Relaxed structures from a DFT study of POF3 adsorbed on Ru(0001)

They can include metastable forms and reference structures, such as a clean host or a free molecule. Learned potentials proposed many of the starting structures, and made any amorphous part.

A slab (F3OPRu64), relaxed in rev-vdW-DF2 with the first 32 atoms held:
69
Lattice="10.8425 0 0 -5.4212 9.3898 0 0 0 25" pbc="T T F"
Ru 0 1.565 6
Ru 2.711 1.565 6
Ru 5.421 1.565 6
Ru 8.132 1.565 6
Ru -1.355 3.912 6
Ru 1.355 3.912 6
Ru 4.066 3.912 6
Ru 6.777 3.912 6
Ru -2.711 6.26 6
Ru 0 6.26 6
Ru 2.711 6.26 6
Ru 5.421 6.26 6
Ru -4.066 8.607 6
Ru -1.355 8.607 6
Ru 1.355 8.607 6
Ru 4.066 8.607 6
Ru 1.355 0.783 8.138
Ru 4.066 0.783 8.138
Ru 6.777 0.783 8.138
Ru 9.487 0.783 8.138
Ru 0 3.13 8.138
Ru 2.711 3.13 8.138
Ru 5.421 3.13 8.138
Ru 8.132 3.13 8.138
Ru -1.355 5.477 8.138
Ru 1.355 5.477 8.138
Ru 4.066 5.477 8.138
Ru 6.777 5.477 8.138
Ru -2.711 7.825 8.138
Ru 0 7.825 8.138
Ru 2.711 7.825 8.138
Ru 5.421 7.825 8.138
Ru 8.149 1.568 10.248
Ru 0.008 1.559 10.277
Ru 2.714 1.558 10.274
Ru 5.426 1.558 10.285
Ru -1.351 3.913 10.27
Ru 1.368 3.91 10.276
Ru 4.065 3.906 10.26
Ru 6.79 3.902 10.259
Ru 0.006 6.249 10.276
Ru -2.704 6.263 10.288
Ru 2.717 6.258 10.288
Ru 5.426 6.263 10.259
Ru -4.06 8.6 10.267
Ru -1.354 8.608 10.274
Ru 1.367 8.599 10.258
Ru 4.069 8.604 10.268
Ru 1.329 0.78 12.328
Ru 9.494 0.78 12.331
Ru 0.001 3.128 12.331
Ru 2.668 3.126 12.325
Ru 8.172 3.124 12.322
Ru 5.428 3.176 12.316
Ru -1.344 5.476 12.329
Ru 1.355 5.474 12.334
Ru 4.077 5.471 12.334
Ru 6.773 5.475 12.33
Ru -2.715 7.813 12.332
Ru 0.004 7.778 12.321
Ru 2.718 7.824 12.333
Ru 5.421 7.855 12.329
Ru 4.055 0.774 12.363
Ru 6.795 0.774 12.385
F 5.408 4.686 13.977
O 4.376 0.821 14.46
P 5.925 0.794 14.493
F 6.351 1.964 15.473
F 0.88 8.984 15.464

A slab (F3OPRu64), relaxed in rev-vdW-DF2 with the first 32 atoms held:
69
Lattice="10.8425 0 0 -5.4212 9.3898 0 0 0 25" pbc="T T F"
Ru 0 1.565 6
Ru 2.711 1.565 6
Ru 5.421 1.565 6
Ru 8.132 1.565 6
Ru -1.355 3.912 6
Ru 1.355 3.912 6
Ru 4.066 3.912 6
Ru 6.777 3.912 6
Ru -2.711 6.26 6
Ru 0 6.26 6
Ru 2.711 6.26 6
Ru 5.421 6.26 6
Ru -4.066 8.607 6
Ru -1.355 8.607 6
Ru 1.355 8.607 6
Ru 4.066 8.607 6
Ru 1.355 0.783 8.138
Ru 4.066 0.783 8.138
Ru 6.777 0.783 8.138
Ru 9.487 0.783 8.138
Ru 0 3.13 8.138
Ru 2.711 3.13 8.138
Ru 5.421 3.13 8.138
Ru 8.132 3.13 8.138
Ru -1.355 5.477 8.138
Ru 1.355 5.477 8.138
Ru 4.066 5.477 8.138
Ru 6.777 5.477 8.138
Ru -2.711 7.825 8.138
Ru 0 7.825 8.138
Ru 2.711 7.825 8.138
Ru 5.421 7.825 8.138
Ru 0.005 1.562 10.267
Ru 2.718 1.563 10.271
Ru 5.427 1.563 10.269
Ru 8.14 1.561 10.269
Ru -1.348 3.907 10.268
Ru 1.363 3.908 10.265
Ru 4.073 3.909 10.275
Ru 6.783 3.908 10.264
Ru -2.706 6.255 10.268
Ru 0.009 6.255 10.271
Ru 2.718 6.256 10.275
Ru 5.428 6.256 10.277
Ru -4.06 8.602 10.269
Ru -1.347 8.604 10.264
Ru 1.364 8.602 10.271
Ru 4.073 8.603 10.263
Ru 1.355 0.78 12.332
Ru 4.069 0.783 12.332
Ru 6.782 0.783 12.333
Ru 9.49 0.775 12.334
Ru 0.006 3.13 12.333
Ru 2.704 3.107 12.328
Ru 5.435 3.11 12.327
Ru 8.131 3.131 12.334
Ru -1.355 5.473 12.332
Ru 1.336 5.477 12.327
Ru 6.802 5.477 12.326
Ru -2.71 7.821 12.332
Ru 0.006 7.822 12.331
Ru 2.704 7.842 12.327
Ru 5.438 7.843 12.327
Ru 4.068 5.475 12.371
O 3.946 5.418 14.69
P 4.852 5.907 15.73
F 6.26 5.288 15.792
F 5.145 7.417 15.767
F 4.333 5.653 17.16

A slab (F3OPRu64), relaxed in rev-vdW-DF2 with the first 32 atoms held:
69
Lattice="10.8425 0 0 -5.4212 9.3898 0 0 0 25" pbc="T T F"
Ru 0 1.565 6
Ru 2.711 1.565 6
Ru 5.421 1.565 6
Ru 8.132 1.565 6
Ru -1.355 3.912 6
Ru 1.355 3.912 6
Ru 4.066 3.912 6
Ru 6.777 3.912 6
Ru -2.711 6.26 6
Ru 0 6.26 6
Ru 2.711 6.26 6
Ru 5.421 6.26 6
Ru -4.066 8.607 6
Ru -1.355 8.607 6
Ru 1.355 8.607 6
Ru 4.066 8.607 6
Ru 1.355 0.783 8.138
Ru 4.066 0.783 8.138
Ru 6.777 0.783 8.138
Ru 9.487 0.783 8.138
Ru 0 3.13 8.138
Ru 2.711 3.13 8.138
Ru 5.421 3.13 8.138
Ru 8.132 3.13 8.138
Ru -1.355 5.477 8.138
Ru 1.355 5.477 8.138
Ru 4.066 5.477 8.138
Ru 6.777 5.477 8.138
Ru -2.711 7.825 8.138
Ru 0 7.825 8.138
Ru 2.711 7.825 8.138
Ru 5.421 7.825 8.138
Ru -1.349 8.604 10.249
Ru 0.003 1.563 10.286
Ru 2.726 1.569 10.273
Ru 5.425 1.566 10.266
Ru 8.14 1.565 10.274
Ru -1.351 3.905 10.274
Ru 1.36 3.909 10.275
Ru 4.072 3.909 10.268
Ru 6.777 3.912 10.275
Ru 0.002 6.248 10.254
Ru -2.709 6.256 10.266
Ru 2.713 6.258 10.264
Ru 5.428 6.257 10.268
Ru -4.061 8.592 10.273
Ru 1.366 8.612 10.254
Ru 4.071 8.605 10.275
Ru 1.333 0.795 12.325
Ru 6.801 0.796 12.329
Ru 9.47 0.78 12.335
Ru -0.007 3.146 12.335
Ru 5.41 3.115 12.329
Ru 8.123 3.135 12.334
Ru 2.709 3.157 12.333
Ru -1.355 5.449 12.329
Ru 1.362 5.468 12.328
Ru 4.062 5.48 12.332
Ru 6.785 5.495 12.329
Ru 2.722 7.824 12.328
Ru 5.397 7.812 12.333
Ru 4.034 0.782 12.375
Ru 0.011 7.819 12.358
Ru -2.726 7.853 12.376
O -2.064 9.017 13.964
P -0.572 8.156 14.612
F 0.744 7.398 15.251
F 5.128 0.05 15.5
F -1.543 7.273 15.502
